Relaxed structures: amorphous SiO2/HfO2 with an oxide layer of 50% Li and 50% Nd

Each slab has the added oxide between SiO2 below and HfO2 above. Learned potentials melted, quenched and relaxed it. DFT then relaxed only its middle, for up to 12 steps.

A slab (Hf24Li4Nd4O104Si24), relaxed in r2SCAN:
160
Lattice="10.5 0 0 0 10.5 0 0 0 28" pbc="T T F"
O 8.595 2.858 5.012
O 0.786 3.398 5.188
O 10.207 0.818 5.276
O 5.875 2.416 5.333
O 2.65 5.409 5.351
O 3.262 2.797 5.487
Si 10.053 2.413 5.614
O 3.583 8.041 5.56
O 1.741 9.798 5.552
O 4.184 0.282 5.772
Si 7.246 3.088 5.913
Si 2.167 3.931 5.892
Si 4.482 1.883 6.018
O 9.866 8.601 5.971
O 5.073 6.066 6.124
Si 3.209 9.513 6.148
Si 0.245 10.005 6.087
O 7.181 4.684 6.196
Si 3.532 6.531 6.164
O 7.477 7.368 6.162
Si 6.567 6.095 6.699
Si 8.673 8.107 6.995
O 10.048 2.59 7.224
O 7.49 2.323 7.322
O 2.063 4.099 7.526
O 4.572 2.184 7.607
O 2.935 6.519 7.685
O 0.291 10.341 7.677
O 3.147 9.309 7.75
O 8.343 9.506 7.789
Si 8.811 2.454 8.244
O 6.499 6.269 8.32
O 8.938 7.068 8.264
Si 2.335 5.307 8.597
Si 9.527 10.202 8.686
O 5.947 0.518 9.044
Li 6.319 9.361 8.953
Si 4.691 1.432 9.061
O 0.704 5.458 9.094
O 8.979 1.129 9.191
O 9.112 3.627 9.315
Si 7.755 6.776 9.328
Si 3.257 9.484 9.323
O 3.33 0.563 9.548
O 3.168 4.997 9.912
O 4.562 8.682 9.94
Si 9.922 4.902 9.97
O 1.978 8.755 9.954
O 9.927 9.302 9.953
O 4.538 2.606 10.169
O 7.398 8.162 10.162
O 8.534 5.78 10.294
Si 0.652 8.656 10.833
O 0.365 7.153 11.26
Li 8.57 1.716 11.419
O 4.587 6.494 11.428
O 10.469 4.614 11.471
Si 3.541 5.275 11.482
Si 4.605 8.095 11.482
O 7.244 0.101 11.562
Si 7.423 8.997 11.628
Si 4.12 2.466 11.726
O 0.778 9.597 12.146
O 4.351 4.049 12.162
O 6.052 8.389 12.243
O 2.231 5.647 12.342
Si 0.615 5.893 12.315
O 5.087 1.34 12.384
O 2.741 2.034 12.428
O 3.541 8.764 12.435
O 8.766 8.83 12.558
Li 2.55 10.454 12.652
O 9.662 1.043 12.77
Si 6.578 0.967 12.887
O 7.414 2.321 12.979
Si 9.957 10.023 13.038
O 10.412 6.188 13.694
Li 6.285 3.745 13.831
O 6.457 10.465 14.143
O 2.999 0.126 14.536
Nd 4.731 8.999 14.475
Hf 3.095 2.157 14.573
O 10.146 9.67 14.573
Nd 9.274 2.474 14.698
Nd 8.959 7.585 14.846
O 1.319 3.069 14.875
O 6.639 7.146 14.909
O 4.851 3.019 14.953
O 7.598 3.86 15.269
Nd 1.353 10.157 16.387
O 7.82 1.364 16.515
O 2.653 8.139 16.499
O 2.663 1.751 16.582
Hf 6.298 3.121 16.574
O 10.448 8.068 16.63
O 10.42 1.713 16.651
O 2.59 5.023 16.724
O 5.254 8.678 16.737
O 7.854 8.697 16.733
O 5.276 1.287 16.83
O 10.497 4.996 16.759
O 5.482 5.056 16.828
Hf 6.383 6.878 16.854
Hf 1.348 3.324 16.997
Hf 1.407 6.642 17.181
Hf 6.643 10.305 17.225
O 8.091 6.469 17.785
O 8.001 3.354 18.072
Hf 9.135 1.551 18.207
Hf 3.877 1.488 18.282
Hf 3.981 4.948 18.275
Hf 9.225 4.909 18.313
Hf 3.841 8.505 18.28
Hf 9.265 8.551 18.253
O 2.798 10.225 18.263
O 2.747 3.264 18.544
O 10.494 10.166 18.535
O 5.268 3.213 18.635
O 0.032 3.215 18.734
O 2.746 6.73 18.66
O 5.284 6.844 18.682
O 8.008 10.341 18.658
O 0.014 6.753 18.783
O 5.295 10.191 18.797
O 4.133 1.489 20.387
O 9.383 1.494 20.381
O 4.129 4.992 20.385
O 9.378 4.994 20.382
O 4.132 8.492 20.388
O 9.381 8.486 20.384
O 1.409 1.487 20.583
O 6.661 1.489 20.574
O 1.407 4.989 20.587
O 6.656 4.989 20.575
O 1.409 8.482 20.586
O 6.658 8.489 20.576
Hf 0.294 3.238 20.869
Hf 5.543 3.238 20.866
Hf 0.292 6.736 20.874
Hf 5.542 6.739 20.864
Hf 0.296 10.236 20.868
Hf 5.542 10.239 20.869
Hf 2.88 1.486 21.972
Hf 8.13 1.489 21.964
Hf 2.881 4.986 21.973
Hf 8.127 4.988 21.966
Hf 2.88 8.485 21.975
Hf 8.127 8.487 21.967
O 4.173 3.238 22.338
O 9.421 3.241 22.337
O 4.176 6.739 22.341
O 9.422 6.737 22.346
O 4.173 10.241 22.344
O 9.422 10.241 22.335
O 1.731 3.237 22.399
O 6.98 3.238 22.392
O 1.733 6.736 22.405
O 6.98 6.739 22.39
O 1.731 10.235 22.398
O 6.981 10.239 22.392

A slab (Hf24Li4Nd4O104Si24), relaxed in r2SCAN:
160
Lattice="10.5 0 0 0 10.5 0 0 0 28" pbc="T T F"
O 2.804 2.815 5.131
O 8.186 3.61 5.112
O 4.209 0.537 5.341
O 5.684 2.677 5.278
O 9.304 6.249 5.368
O 7.726 0.898 5.496
O 0.268 4.088 5.452
O 0.856 7.983 5.553
Si 4.201 2.12 5.704
Si 7.235 2.443 5.786
Si 9.264 4.665 5.785
O 8.827 8.846 5.795
O 6.186 9.282 5.774
O 3.549 8.567 5.861
Si 1.425 3.113 6.022
Si 9.853 7.605 6.105
Si 4.667 9.713 6.162
Si 7.643 9.903 6.187
O 0.707 1.694 6.416
Si 2.077 8.446 6.537
O 1.689 9.894 7.141
O 4.124 2.274 7.309
O 8.797 4.752 7.34
O 7.365 2.613 7.409
O 1.978 3.761 7.407
Si 0.971 0.713 7.699
O 10.065 7.369 7.731
O 2.145 7.383 7.769
O 4.688 10.034 7.751
O 7.71 10.076 7.798
Si 2.926 2.761 8.276
Si 7.881 3.848 8.326
O 10.11 0.345 8.462
O 1.993 1.491 8.706
Si 0.854 7.152 8.734
O 6.571 4.519 9.062
O 0.943 5.565 9.164
Si 4.822 10.251 9.36
Si 7.751 10.274 9.4
O 6.237 0.5 9.626
O 8.815 3.424 9.593
O 3.488 3.092 9.705
Li 10.346 1.383 9.922
O 0.855 8.062 10.054
O 4.848 8.835 10.121
O 3.834 0.729 10.223
Li 5.256 2.174 10.29
O 7.931 8.938 10.262
O 8.475 0.924 10.379
O 1.118 3.047 10.465
Si 1.096 4.69 10.494
Si 2.546 1.866 10.607
Si 6.201 4.993 10.585
O 5.543 6.438 10.568
Si 8.93 3.94 11.136
O 1.504 0.774 11.235
O 5.123 4.009 11.309
O 10.174 4.942 11.284
O 2.463 5.106 11.272
Si 5.076 7.807 11.342
O 7.583 4.808 11.46
Nd 1.643 8.986 11.937
Si 8.662 0.971 11.982
Si 3.61 4.211 12.021
O 3.07 2.636 12.095
O 9.136 2.594 12.097
O 3.67 7.758 12.167
Nd 8.527 8.302 12.327
O 9.869 10.466 12.425
O 6.174 7.933 12.555
O 0.196 7.249 12.97
O 7.532 0.652 13.071
Nd 0.905 1.997 13.209
O 3.828 4.854 13.452
O 2.159 0.11 13.852
O 10.315 4.463 13.922
Si 10.319 6.074 14.055
O 8.635 6.503 14.241
Nd 4.639 6.995 14.259
Li 4.74 3.695 14.607
O 8.475 9.021 14.703
Li 8.899 3.471 14.888
O 9.914 1.701 14.981
Hf 8.176 0.583 15.086
Si 3.089 0.155 15.179
O 4.167 1.408 15.152
O 5.663 5.187 15.291
O 3.936 9.218 15.339
Si 8.126 7.584 15.38
O 7.026 2.214 15.454
O 0.647 6.314 15.464
O 6.533 7.662 15.745
O 1.993 0.509 16.443
O 6.772 10.408 16.577
Hf 5.509 1.723 16.699
O 8.939 7.067 16.699
O 1.424 3.514 16.835
O 9.299 0.258 16.916
O 9.358 3.571 16.888
O 4.186 7.029 16.909
O 4.414 3.519 16.998
Hf 0.224 5.168 17.019
Hf 0.219 1.78 17.058
Hf 5.309 8.886 17.053
Hf 5.313 5.323 17.159
O 4.449 0.135 17.413
O 7.028 5.279 18.164
O 6.919 1.964 18.294
O 1.675 5.583 18.279
O 1.774 8.828 18.337
Hf 2.876 3.475 18.45
O 6.881 8.627 18.376
Hf 8.062 10.487 18.412
Hf 2.747 0.091 18.475
Hf 8.16 3.519 18.515
Hf 2.839 7.218 18.534
O 1.558 1.745 18.642
Hf 8.251 7.167 18.557
O 9.438 1.851 18.91
O 9.501 5.375 18.876
O 4.278 8.714 18.948
O 4.069 1.933 19
O 4.125 5.267 18.953
O 9.31 8.851 18.992
O 3.003 0.09 20.596
O 8.254 0.083 20.596
O 3 3.579 20.593
O 8.25 3.587 20.596
O 3.005 7.085 20.591
O 8.253 7.083 20.597
O 0.28 0.083 20.794
O 5.533 0.084 20.787
O 0.278 3.584 20.792
O 5.528 3.582 20.79
O 0.281 7.082 20.786
O 5.531 7.085 20.793
Hf 4.414 1.832 21.08
Hf 9.666 1.833 21.08
Hf 4.417 5.333 21.076
Hf 9.664 5.333 21.08
Hf 4.418 8.835 21.078
Hf 9.667 8.832 21.08
Hf 1.752 0.083 22.181
Hf 7.002 0.083 22.18
Hf 1.752 3.582 22.179
Hf 6.999 3.582 22.18
Hf 1.753 7.082 22.175
Hf 7.003 7.083 22.183
O 3.047 5.332 22.546
O 3.047 8.835 22.547
O 0.604 1.834 22.607
O 3.045 1.835 22.555
O 5.852 1.833 22.606
O 8.294 1.836 22.551
O 0.605 5.336 22.605
O 5.854 5.333 22.604
O 8.296 5.335 22.555
O 0.606 8.83 22.606
O 5.855 8.837 22.608
O 8.297 8.833 22.553

A slab (Hf24Li4Nd4O104Si24), relaxed in r2SCAN:
160
Lattice="10.5 0 0 0 10.5 0 0 0 28" pbc="T T F"
O 7.322 1.73 5.022
O 6.641 9.567 5.101
O 9.236 10.458 5.13
O 0.609 8.67 5.247
O 7.77 4.581 5.34
O 7.495 7.1 5.288
O 1.306 0.767 5.49
Si 7.697 0.242 5.574
O 10.034 6.24 5.553
O 2.22 6.694 5.747
O 4.83 7.526 5.689
Si 6.352 8.117 5.833
Si 0.179 10.134 5.785
Si 7.357 3.101 5.928
Si 8.454 5.959 5.93
O 3.028 2.708 5.96
O 4.219 4.967 6.05
Si 0.727 7.261 6.047
Si 3.73 6.478 6.314
O 5.844 3.1 6.545
Si 1.938 1.7 6.662
Si 4.263 3.494 6.716
O 8.655 2.882 6.857
O 7.672 0.173 7.208
O 6.643 8.289 7.416
O 0.143 10.117 7.415
O 0.671 2.4 7.463
O 8.443 6.073 7.563
O 0.541 7.594 7.648
O 2.887 0.908 7.749
O 3.634 6.554 7.911
Si 9.725 2.888 8.044
Si 7.491 9.409 8.217
O 3.903 3.24 8.309
Si 0.024 8.908 8.496
O 10.012 4.357 8.679
O 8.917 8.873 8.713
Si 3.741 1.734 8.83
O 5.19 1.06 8.893
Si 8.984 5.625 9.008
O 9.299 1.949 9.32
Si 3.846 6.967 9.466
O 3.258 8.503 9.636
O 6.729 9.689 9.638
Li 0.857 5.526 9.685
O 9.846 6.622 9.833
O 7.744 4.967 9.87
O 0.784 9.158 9.88
Si 6 0.519 10.175
O 2.732 5.968 10.206
O 3.065 1.846 10.281
O 5.199 6.92 10.303
O 7.058 1.619 10.651
Si 2.126 8.894 10.713
Si 8.673 1.8 10.822
O 4.9 0.311 11.36
Si 7.851 4.563 11.439
Si 3.4 0.97 11.606
O 8.752 3.233 11.635
O 2.384 10.211 11.612
O 9.277 0.616 11.708
O 0.783 5.631 11.781
Si 2.332 6.149 11.799
O 2.218 7.8 11.952
O 6.389 4.633 12.101
O 8.562 5.834 12.234
Nd 6.372 7.242 12.194
O 9.904 8.035 12.225
Si 10.065 6.469 12.543
O 3.336 5.477 12.813
O 6.993 9.562 12.771
O 3.275 1.84 12.902
Hf 9.211 9.654 13.123
Nd 4.631 3.623 13.203
Li 2.353 9.451 13.392
O 6.044 1.468 13.794
Si 5.97 10.344 13.801
O 4.524 9.518 13.931
O 0.603 10.069 13.967
O 10.474 6.127 14.076
O 5.702 6.965 14.391
O 8.57 8.181 14.528
O 8.748 0.299 14.864
O 9.93 2.597 14.884
O 8.216 4.646 15.052
O 5.628 4.139 15.159
Hf 10.292 4.526 15.228
Hf 0.234 0.873 15.352
Nd 7.381 2.371 15.437
O 6.479 9.925 15.359
O 1.812 4.059 15.649
Hf 6.698 5.693 15.664
Hf 4.958 8.524 15.733
Li 3.288 5.321 16.031
Hf 8.251 9.08 16.147
O 2.05 1.427 16.184
Si 2.357 2.948 16.732
O 3.824 7.107 16.717
O 6.611 7.733 16.739
O 3.846 3.56 17.039
O 4.394 10.084 16.999
O 9.918 0.047 17.055
O 9.96 4.599 17.115
O 9.148 7.655 17.373
Li 2.506 10.229 17.495
O 6.358 2.142 17.584
O 6.626 5.074 17.639
O 1.637 2.962 18.171
O 1.76 8.543 18.217
O 7.336 10.167 18.25
Hf 5.236 3.69 18.434
Hf 5.405 0.328 18.535
Hf 3.295 7.269 18.627
O 1.578 5.931 18.692
Hf 0.158 7.451 18.688
Hf 9.111 0.398 18.806
Hf 0.238 4.124 18.824
Nd 7.232 6.927 18.866
O 4.471 5.64 19.238
O 4.464 1.992 19.292
O 9.567 2.296 19.255
O 4.466 8.964 19.289
O 9.431 5.798 19.373
O 9.648 9.109 19.419
O 0.48 0.388 20.947
O 5.729 0.388 20.936
O 0.479 3.886 20.943
O 5.727 3.891 20.936
O 0.48 7.392 20.942
O 5.728 7.387 20.934
O 3.201 0.391 21.129
O 8.454 0.389 21.136
O 3.198 3.889 21.128
O 8.453 3.89 21.136
O 3.202 7.389 21.136
O 8.451 7.392 21.131
Hf 4.318 2.141 21.415
Hf 9.569 2.14 21.428
Hf 4.315 5.638 21.418
Hf 9.565 5.642 21.421
Hf 4.318 9.141 21.416
Hf 9.57 9.139 21.427
Hf 1.736 0.388 22.527
Hf 6.981 0.387 22.522
Hf 1.731 3.887 22.526
Hf 6.979 3.889 22.522
Hf 1.731 7.389 22.526
Hf 6.979 7.388 22.521
O 0.437 2.14 22.904
O 2.881 2.139 22.945
O 5.685 2.142 22.889
O 8.126 2.139 22.949
O 0.434 5.643 22.894
O 2.876 5.635 22.946
O 5.681 5.64 22.893
O 8.124 5.641 22.945
O 0.44 9.138 22.901
O 2.882 9.142 22.945
O 5.686 9.14 22.89
O 8.128 9.137 22.949

A slab (Hf24Li4Nd4O104Si24), relaxed in r2SCAN:
160
Lattice="10.5 0 0 0 10.5 0 0 0 28" pbc="T T F"
O 9.89 1.242 5.011
O 2.17 0.05 5.052
O 4.675 0.869 5.077
O 7.197 1.579 5.254
O 4.207 8.718 5.414
O 5.341 3.475 5.533
Si 0.76 0.581 5.705
Si 3.661 10.243 5.682
Si 5.706 1.906 5.797
O 4.379 6.017 5.791
O 2.787 3.875 5.894
Si 8.631 1.666 6.005
Si 4.265 4.461 6.246
Si 4.683 7.5 6.404
O 0.191 9.733 6.411
O 1.183 1.843 6.63
O 8.65 3.185 6.594
O 0.354 4.46 6.562
O 6.298 7.531 6.666
Si 1.56 3.396 6.841
O 8.454 5.859 6.969
O 8.646 0.603 7.247
Si 9.352 4.511 7.198
O 3.704 10.429 7.307
O 5.608 1.663 7.414
O 8.622 8.437 7.55
Si 7.62 7.162 7.553
Si 9.533 9.768 7.554
O 3.813 7.754 7.76
O 4.452 4.374 7.871
Si 4.726 0.668 8.337
O 2.054 3.38 8.387
O 9.582 4.357 8.794
O 6.992 6.534 8.877
O 10.064 10.046 9.02
Si 3.346 4.246 9.051
O 5.682 10.046 9.116
Si 3.271 7.386 9.213
O 3.688 1.23 9.469
O 3.075 5.795 9.47
O 1.768 7.901 9.452
Si 9.676 4.932 10.297
O 4.283 8.098 10.266
O 4.031 3.689 10.411
Si 5.575 9.071 10.443
O 0.432 5.927 10.499
Si 6.997 6.469 10.469
O 1.576 10.357 10.512
Si 10.453 10.043 10.594
Si 2.563 1.113 10.661
O 1.579 2.386 10.835
Si 0.96 7.439 10.786
O 8.431 5.822 10.935
O 6.795 8.041 10.854
O 5.894 5.457 11.011
O 10.254 8.454 11.014
O 9.76 3.571 11.169
O 9.583 0.436 11.559
Si 4.98 4.248 11.64
O 5.483 10.034 11.726
Li 8.635 1.974 11.925
Si 0.638 3.045 11.956
O 3.353 1.018 12.065
O 5.941 2.986 12.073
O 2.01 7.468 12.062
Li 2.507 5.58 12.249
O 1.246 4.359 12.616
Si 4.406 0.067 12.805
O 4.143 4.884 12.839
Li 8.845 5.774 13.016
O 0.041 2.29 13.263
O 1.021 9.633 13.282
Si 2.15 8.54 13.367
O 3.662 9.264 13.437
O 7.694 1.482 13.532
Si 6.31 2.275 13.514
O 5.18 1.024 13.884
O 10.381 6.159 13.92
Nd 9.769 0.235 14.126
O 8.659 4.315 14.133
Hf 0.209 4.137 14.455
O 2.217 3.051 14.725
O 6.049 3.334 14.697
O 2.174 7.652 14.715
Nd 3.939 4.815 15.168
Hf 0.292 7.041 15.596
Li 3.586 8.394 15.727
O 1.442 5.199 15.819
Hf 7.691 4.585 15.854
O 10.257 8.915 15.87
O 0.627 0.83 15.991
O 6.017 5.734 15.962
Hf 2.394 1.704 16.058
O 8.876 6.31 16.257
O 3.693 0.171 16.415
O 9.861 3.54 16.418
Nd 5.928 1.335 16.486
O 4.181 2.982 16.685
O 7.461 2.878 16.868
O 3.879 6.745 16.886
O 8.487 10.449 17.027
Hf 0.024 10.091 17.521
Hf 0.731 4.416 17.602
O 1.82 2.613 17.732
O 0.414 6.562 17.675
O 5.815 9.932 17.708
Hf 5.704 6.413 17.873
O 7.411 5.182 18.085
O 1.937 9.41 18.069
Hf 8.871 6.589 18.322
O 7.182 7.775 18.328
Hf 3.898 10.052 18.398
Hf 8.556 2.692 18.52
Hf 3.575 3.324 18.599
Nd 2.44 7.092 18.654
Hf 7.616 9.853 18.663
O 9.983 1.288 18.883
O 2.233 4.813 18.853
O 9.627 8.611 18.867
O 4.361 1.419 18.991
O 7.202 1.353 18.97
O 9.765 4.641 19.003
O 4.839 4.893 18.976
O 4.514 8.205 19.058
O 3.394 3.075 20.66
O 8.645 3.069 20.655
O 3.386 6.585 20.663
O 8.638 6.579 20.656
O 3.384 10.082 20.66
O 8.635 10.08 20.654
O 0.672 3.077 20.848
O 5.921 3.077 20.848
O 0.665 6.579 20.855
O 5.913 6.58 20.857
O 0.663 10.08 20.855
O 5.912 10.078 20.856
Hf 4.8 1.329 21.143
Hf 10.05 1.329 21.14
Hf 4.804 4.826 21.144
Hf 10.056 4.825 21.139
Hf 4.798 8.331 21.149
Hf 10.049 8.33 21.141
Hf 2.137 3.077 22.242
Hf 7.389 3.074 22.239
Hf 2.135 6.579 22.245
Hf 7.388 6.577 22.241
Hf 2.133 10.08 22.245
Hf 7.385 10.078 22.241
O 3.428 1.329 22.617
O 8.678 1.324 22.614
O 3.432 4.828 22.613
O 8.683 4.823 22.607
O 3.427 8.334 22.621
O 8.679 8.329 22.611
O 0.986 1.332 22.669
O 6.238 1.33 22.669
O 0.992 4.826 22.668
O 6.244 4.825 22.669
O 0.986 8.329 22.668
O 6.239 8.328 22.671

A slab (Hf24Li4Nd4O104Si24), relaxed in r2SCAN:
160
Lattice="10.5 0 0 0 10.5 0 0 0 28" pbc="T T F"
O 2.688 8.373 5.067
O 5.634 8.903 5.107
O 8.114 7.74 5.164
O 8.917 5.226 5.399
O 0.233 7.231 5.388
O 9.83 2.774 5.611
O 2.514 5.866 5.737
O 7.098 3.295 5.815
Si 9.237 6.753 5.827
Si 4.132 8.754 5.769
O 1.936 1.716 5.887
Si 1.753 7.309 5.914
Si 7.04 8.724 5.911
O 4.581 2.198 6.077
Si 8.638 3.799 6.112
O 4.945 4.82 6.057
O 7.721 10.191 6.13
Si 0.407 1.832 6.439
O 3.812 10.216 6.377
O 10.269 0.332 6.483
Si 5.612 3.394 6.481
Si 3.354 1.25 6.588
Si 3.883 5.871 6.632
O 4.424 7.41 6.657
Si 8.854 0.055 7.242
O 9.16 6.843 7.45
O 6.888 8.104 7.432
O 1.863 7.658 7.534
O 8.757 3.938 7.739
O 0.353 2.418 7.977
O 8.46 1.379 8.092
O 5.71 3.415 8.085
O 3.043 1.366 8.156
O 3.432 5.638 8.187
Si 8.254 7.881 8.304
O 9.001 9.326 8.287
Si 9.342 2.672 8.57
Si 2.546 6.866 8.812
Si 5.44 3.795 9.624
Si 3.162 1.667 9.744
O 3.49 7.88 9.687
O 1.354 6.366 9.787
O 7.883 7.326 9.758
O 4.051 2.98 10.049
O 5.215 5.261 10.134
O 9.675 2.821 10.165
O 1.692 1.889 10.354
O 6.728 3.224 10.517
O 10.04 0.207 10.649
O 3.893 0.468 10.623
Si 0.16 1.609 10.826
Si 7.213 7.128 11.226
Si 4.061 7.606 11.175
O 5.655 7.573 11.281
Si 1.38 6.429 11.408
Li 9.577 4.163 11.497
Li 4.093 4.733 11.48
Li 9.098 9.52 11.658
O 7.406 5.576 11.768
O 3.045 6.399 11.756
Si 6.846 3.991 11.96
O 0.477 5.288 12.031
O 0.865 7.882 11.962
Si 3.902 0.011 12.168
O 3.744 8.87 12.223
O 8.1 7.923 12.302
O 0.301 2.046 12.475
O 5.411 3.894 12.704
O 8.156 3.531 12.817
O 2.669 0.74 12.947
O 5.213 0.282 13.073
O 0.291 10.077 13.288
Si 1.14 0.96 13.419
Si 0.725 8.514 13.443
Li 1.051 4.398 13.48
Nd 8.6 6.17 13.922
O 4.67 6.456 14.121
O 7.637 0.598 14.224
O 2.127 8.56 14.268
Si 6.106 0.247 14.458
O 10.213 7.792 14.451
Nd 9.067 2.382 14.618
Nd 4.555 4.254 14.739
O 10.101 4.589 14.722
Hf 4.022 8.066 14.706
O 2.324 4.799 14.775
O 0.968 1.603 14.871
O 6.858 5.076 15.085
O 5.729 9.226 15.178
O 5.52 1.394 15.486
Hf 0.974 4.667 16.191
O 3.253 7.482 16.459
Nd 1.019 8.566 16.485
O 10.207 0.008 16.696
O 10.337 2.997 16.705
O 7.843 3.14 16.82
O 8.114 6.86 16.82
O 2.538 10.441 16.811
O 2.423 3.161 16.881
O 0.433 6.447 16.923
Hf 6.877 5.081 17.021
Hf 1.132 1.446 17.085
O 7.432 10.346 17.075
O 5.275 3.744 17.196
Hf 6.699 8.422 17.226
Hf 6.477 1.683 17.255
O 5.595 6.564 17.526
O 5.015 8.915 18.174
Hf 3.8 7.027 18.345
O 4.904 1.448 18.418
Hf 3.676 3.238 18.388
Hf 9.479 6.615 18.429
Hf 9.107 10.279 18.404
Hf 9.248 3.207 18.475
O 10.181 8.526 18.46
Hf 3.619 10.318 18.465
O 10.324 1.466 18.741
O 10.415 4.807 18.66
O 3.049 5.162 18.733
O 7.869 5.016 18.843
O 2.433 1.563 18.909
O 7.75 1.598 18.933
O 7.696 8.543 18.916
O 2.533 8.556 18.908
O 3.709 3.312 20.558
O 8.96 3.304 20.56
O 3.715 6.804 20.558
O 8.964 6.807 20.557
O 3.714 10.302 20.561
O 8.963 10.304 20.56
O 1.19 6.807 20.75
O 1.184 3.305 20.755
O 6.434 3.305 20.754
O 6.439 6.806 20.757
O 1.187 10.306 20.756
O 6.438 10.304 20.752
Hf 2.3 1.556 21.044
Hf 7.552 1.555 21.044
Hf 2.303 5.056 21.042
Hf 7.551 5.056 21.044
Hf 2.307 8.556 21.044
Hf 7.556 8.556 21.045
Hf 4.964 3.305 22.142
Hf 10.214 3.304 22.144
Hf 4.968 6.805 22.144
Hf 10.221 6.805 22.139
Hf 4.971 10.303 22.142
Hf 10.218 10.303 22.144
O 3.674 1.561 22.513
O 8.923 1.556 22.517
O 3.671 5.058 22.518
O 8.924 5.058 22.515
O 3.679 8.555 22.518
O 8.93 8.557 22.517
O 0.864 1.554 22.571
O 6.114 1.554 22.567
O 0.865 5.056 22.565
O 6.113 5.054 22.568
O 0.871 8.554 22.567
O 6.12 8.557 22.569

A slab (Hf24Li4Nd4O104Si24), relaxed in r2SCAN:
160
Lattice="10.5 0 0 0 10.5 0 0 0 29" pbc="T T F"
O 8.064 9.692 5.461
O 6.904 7.275 5.703
O 8.141 2.042 5.903
O 1.685 6.778 5.972
O 9.667 7.594 5.977
O 1.143 9.414 5.966
O 4.306 6.373 6.099
Si 8.178 8.204 6.167
O 1.596 1.596 6.28
O 2.412 4.269 6.34
Si 8.206 0.493 6.456
Si 0.683 7.931 6.5
Si 2.838 5.842 6.626
O 10.346 3.455 6.655
Si 0.858 0.258 6.848
Si 5.647 7.048 6.755
Si 1.409 3.101 6.913
O 9.749 0.4 6.97
Si 8.802 3.103 6.979
O 8.108 4.556 7.154
O 5.395 8.51 7.484
O 6.993 0.261 7.551
O 7.948 8.412 7.787
O 6.148 6.028 7.903
O 0.767 7.976 8.131
O 2.857 6.079 8.22
Si 6.639 9.309 8.22
O 8.52 2.298 8.376
O 1.36 10.481 8.371
O 1.627 2.932 8.5
Si 7.375 5.182 8.472
Si 0.899 9.18 9.222
O 3.956 1.36 9.287
O 6.852 3.969 9.405
O 8.361 6.111 9.36
O 5.885 9.757 9.617
Si 2.496 2.093 9.733
Si 7.628 2.604 9.695
Si 2.806 6.82 9.697
O 2.193 8.368 9.963
O 4.363 6.801 10.112
O 10.154 9.543 10.128
Si 5.174 0.668 10.18
O 6.524 1.598 10.213
O 1.605 1.183 10.659
O 3.039 3.347 10.745
O 2.078 5.884 10.819
O 8.675 2.792 10.925
Si 8.093 6.505 10.919
Li 10.349 1.065 10.952
O 0.486 3.931 11.02
O 6.571 6.332 11.298
O 8.396 8.046 11.254
Si 1.982 4.393 11.464
Si 5.002 6.487 11.569
Si 9.584 9.075 11.6
O 4.645 0.622 11.708
Si 9.543 3.941 11.71
O 8.975 5.452 11.767
Li 3.463 9.437 12.033
O 4.588 5.101 12.348
O 0.215 8.184 12.325
O 9.206 10.458 12.278
O 4.528 7.692 12.544
Nd 4.34 2.654 12.997
O 2.17 4.226 13.079
O 9.581 3.398 13.198
O 2.238 9.419 13.57
Si 1.082 8.259 13.689
Li 5.618 8.852 13.723
Nd 8.341 1.395 13.874
O 1.531 6.787 14.146
O 6.476 3.035 14.22
Nd 3.699 6.116 14.22
O 6.407 10.43 14.4
O 3.071 1.61 14.672
O 0.177 8.994 14.846
Nd 0.262 4.359 14.866
O 10.478 1.463 14.968
O 7.058 5.481 15.023
Hf 1.616 0.208 15.124
O 5.356 7.52 15.107
Si 7.145 3.889 15.451
O 8.658 3.294 15.665
O 4.031 4.193 15.742
Si 6.76 6.968 15.685
O 7.977 8.019 15.652
Si 6.45 0.247 15.976
O 9.775 6.069 16.014
O 8.035 0.685 16.203
O 5.443 1.49 16.319
Hf 3.67 2.211 16.568
Hf 9.791 8.263 16.553
O 2.533 9.761 16.554
Li 4.175 8.48 16.779
Hf 9.781 1.63 16.938
O 1.656 1.739 17.005
O 6.487 3.829 16.999
O 5.882 9.687 17.09
O 6.327 6.562 17.224
O 0.31 3.808 17.291
O 10.443 10.193 17.256
Hf 4.776 5.068 17.528
O 0.889 7.197 17.483
O 3.566 6.578 17.567
Hf 10.046 5.631 17.942
O 3.493 3.63 18.206
O 8.903 7.511 18.25
O 3.615 0.998 18.391
O 8.758 2.27 18.485
Hf 1.849 10.387 18.468
Hf 1.648 3.28 18.822
Hf 7.232 3.28 18.943
O 8.398 5.059 18.932
O 3.47 8.976 18.878
Hf 5.172 10.307 18.879
Hf 7.213 6.877 19.011
Hf 2.255 7.308 18.964
O 0.877 1.559 19.402
O 6.055 1.628 19.393
O 5.845 5.119 19.35
O 1.062 5.226 19.358
O 6.107 8.532 19.473
O 0.964 8.763 19.453
O 2.08 3.387 21.062
O 7.336 3.383 21.07
O 2.085 6.882 21.062
O 7.335 6.877 21.067
O 2.08 10.38 21.061
O 7.33 10.386 21.069
O 4.806 3.383 21.255
O 10.056 3.387 21.266
O 4.808 6.883 21.264
O 10.057 6.886 21.259
O 4.804 10.385 21.264
O 10.05 10.383 21.253
Hf 0.666 1.633 21.542
Hf 0.671 5.137 21.547
Hf 5.922 5.132 21.55
Hf 0.67 8.636 21.544
Hf 5.921 1.635 21.553
Hf 5.918 8.634 21.55
Hf 3.333 3.382 22.646
Hf 3.332 6.882 22.65
Hf 3.329 10.383 22.648
Hf 8.584 3.384 22.657
Hf 8.586 6.883 22.652
Hf 8.584 10.382 22.65
O 2.033 1.633 23.015
O 7.286 1.637 23.029
O 2.035 5.138 23.024
O 7.287 5.133 23.028
O 2.037 8.635 23.019
O 7.289 8.632 23.02
O 4.475 1.637 23.074
O 9.728 1.629 23.07
O 4.477 5.128 23.069
O 9.73 5.138 23.075
O 4.478 8.632 23.074
O 9.731 8.635 23.072
